Relaxed surfaces of Sc4SiTe2Bi (R-3m)

Miller indices refer to the conventional cell with roughly a = 4.1 Å, c = 41.0 Å. A slab's termination, or an adsorbate's site, needn't be the most stable one. Unless it was free, the lattice is the bulk crystal's, which may come from another functional.

A (01-18) slab (4 Bi, 16 Sc, 4 Si and 8 Te atoms), relaxed in r2SCAN with the first 16 atoms held:
32
Lattice="4.0964 0 0 0 16.5901 0 0 0 24.024" pbc="T T F"
Sc 2.048 10.297 10.364
Te 0 12.548 10.487
Sc 2.048 14.663 10.516
Bi 0 0.203 10.555
Sc 2.048 2.333 10.594
Te 0 4.448 10.622
Si 0 8.498 10.555
Sc 2.048 6.699 10.745
Sc 0 8.275 13.279
Te 2.048 10.526 13.402
Sc 0 12.641 13.43
Sc 0 0.31 13.508
Te 2.048 2.425 13.537
Si 2.048 6.475 13.469
Bi 2.048 14.77 13.469
Sc 0 4.676 13.66
Bi 2.048 2.268 7.379
Te 2.048 14.575 7.442
Te 2.048 6.447 7.537
Si 2.048 10.471 7.605
Sc 0 0.147 7.727
Sc 0 12.202 7.683
Sc 0 4.357 7.818
Sc 0 8.656 7.929
Sc 2.048 6.318 16.096
Sc 2.048 10.616 16.206
Sc 2.048 2.772 16.341
Sc 2.048 14.827 16.297
Si 0 4.503 16.419
Te 0 8.527 16.487
Te 0 0.398 16.582
Bi 0 12.705 16.645

A (0 1 -1 11) slab (4 Bi, 16 Sc, 4 Si and 8 Te atoms), relaxed in r2SCAN with the first 12 atoms held:
32
Lattice="4.0964 0 0 2.0482 18.8398 0 0 0 24.6954" pbc="T T F"
Te 2.048 3.256 10.666
Sc 4.096 5.342 11.021
Bi 2.048 7.44 11.389
Sc 4.096 9.538 11.757
Te 2.048 11.623 12.113
Sc 4.096 13.828 12.583
Si 2.048 15.635 12.673
Sc 4.096 17.442 12.763
Te 4.096 0.807 13.232
Sc 2.048 2.892 13.588
Bi 4.096 4.99 13.956
Sc 2.048 7.089 14.324
Si 4.096 1.8 7.441
Sc 2.048 0.19 7.655
Sc 2.048 3.539 7.882
Te 4.096 5.795 7.958
Sc 2.048 7.867 8.589
Bi 4.096 9.997 8.556
Sc 2.048 11.964 9.326
Te 4.096 14.071 9.36
Sc 2.048 16.165 10.097
Si 4.096 17.998 10.072
Sc 4.096 0.997 10.21
Te 4.096 9.226 14.709
Sc 2.048 11.51 14.938
Sc 2.048 15.049 15.246
Si 4.096 13.213 15.263
Sc 4.096 0.397 16.009
Te 4.096 17.131 15.957
Bi 2.048 2.358 16.728
Sc 4.096 4.554 16.766
Te 2.048 6.493 17.206

A (01-15) slab (8 Bi, 32 Sc, 8 Si and 16 Te atoms), relaxed in r2SCAN with the first 22 atoms held:
64
Lattice="8.1928 0 0 2.0482 14.8558 0 0 0 27.918" pbc="T T F"
Sc 4.096 1.802 11.851
Sc 8.193 1.802 11.851
Te 4.096 14.578 12.237
Te 8.193 14.578 12.237
Sc 2.048 12.347 12.558
Sc 6.145 12.347 12.558
Si 4.096 10.62 13.098
Si 8.193 10.62 13.098
Sc 2.048 8.893 13.638
Sc 6.145 8.893 13.638
Te 4.096 6.662 13.959
Te 8.193 6.662 13.959
Sc 2.048 4.582 14.346
Sc 6.145 4.582 14.346
Bi 4.096 2.486 14.725
Bi 8.193 2.486 14.725
Sc 2.048 0.39 15.105
Sc 6.145 0.39 15.105
Te 2.048 13.166 15.492
Te 6.145 13.166 15.492
Sc 4.096 10.935 15.813
Sc 8.193 10.935 15.813
Te 8.192 9.206 7.283
Bi 8.194 4.971 7.885
Bi 4.096 5.357 7.872
Sc 1.763 7.168 8.073
Sc 6.43 7.166 8.072
Te 4.098 1.045 8.84
Sc 2.146 3.212 8.754
Sc 6.047 3.213 8.754
Te 8.192 1.102 8.872
Sc 8.217 13.73 9.545
Sc 4.074 13.73 9.55
Si 2.056 12.009 9.81
Si 6.137 12.028 9.805
Sc 8.184 10.282 10.29
Sc 4.106 10.367 10.49
Te 2.076 8.085 10.715
Te 6.117 8.081 10.716
Sc 4.095 5.959 10.983
Sc 8.194 5.969 11.019
Bi 2.047 3.9 11.506
Bi 6.146 3.901 11.506
Si 2.039 9.216 16.288
Si 6.154 9.215 16.288
Sc 4.096 7.518 16.806
Sc 8.194 7.48 16.871
Te 2.004 5.15 17.202
Te 6.189 5.155 17.201
Sc 8.184 2.928 17.504
Sc 4.103 3.136 17.862
Sc 2.071 13.798 18.216
Sc 6.121 13.78 18.225
Bi 2.056 1.037 18.258
Bi 6.135 1.016 18.256
Sc 1.968 9.655 18.874
Sc 6.225 9.658 18.873
Te 4.093 11.803 18.894
Te 8.196 11.854 18.924
Si 4.097 8.099 19.481
Si 8.193 7.829 19.613
Sc 2.257 6.335 19.787
Sc 5.938 6.337 19.788
Te 4.099 4.231 20.589
